Orthorhombic Ba4Hf3TiO12 from first principles

The starting structure is a guess, made by putting other elements into another crystal's structure, and relaxing or resizing it with learned potentials.

How was it computed?
The geometry is from r2SCAN (VASP, 520 eV cutoff) under symmetry constraints. Single-point runs followed with the hybrid HSE06 (VASP). Values from PBEsol (VASP) follow a separate relaxation.

Computing times, on virtual CPUs of a shared Intel Xeon server
Method | k-points | One run
r2SCAN (VASP) | 2×7×7 | not given
r2SCAN (GPAW) | 2×7×7 | 22 min on 8 CPUs
PBEsol (VASP) | 2×7×7 | not given
TM (VASP) | 2×7×7 | not given
HSE06 (VASP) | 1×4×4 | not given
One run is the wall time to compute the 20-atom cell from scratch, at fixed geometry with those k-points, plus any analysis of its bands, orbitals and charges, which differs between methods.

Where are the atoms?
The crystal is orthorhombic (Amm2). Its primitive cell in POSCAR format:
Ba4Hf3TiO12
1.0
16.4126 0 0
0 2.931 2.9381
0 -2.931 2.9381
O Ti Ba Hf
12 1 4 3
Direct
0.1271 0.5009 0.5009
0.8729 0.5009 0.5009
0.3815 0.5085 0.5085
0.6185 0.5085 0.5085
0 0.5004 0.0005
0 0.0005 0.5004
0.5 0.0222 0.5016
0.5 0.5016 0.0222
0.2536 0.0005 0.4999
0.7464 0.4999 0.0005
0.7464 0.0005 0.4999
0.2536 0.4999 0.0005
0.5 0.4682 0.4682
0.127 0 0
0.873 0 0
0.3804 0.9909 0.9909
0.6196 0.9909 0.9909
0 0.5004 0.5004
0.2538 0.4992 0.4992
0.7462 0.4992 0.4992

What is known of its stability?
At 0 K, the machine-learned potential SevenNet-l3i5 finds no imaginary vibration in a supercell of 80 atoms.

What does the calculation predict?
Method | Band gap (eV) | Formation energy (eV/atom) | Volume per atom (Å³)
r2SCAN | 3.22 | −3.677 | 14.13
HSE06 | 4.34 | n/a | n/a
PBEsol | 2.83 | −3.453 | 13.94

In r2SCAN the gap is indirect; the valence edge is mainly O p; the conduction edge is mainly Ti d.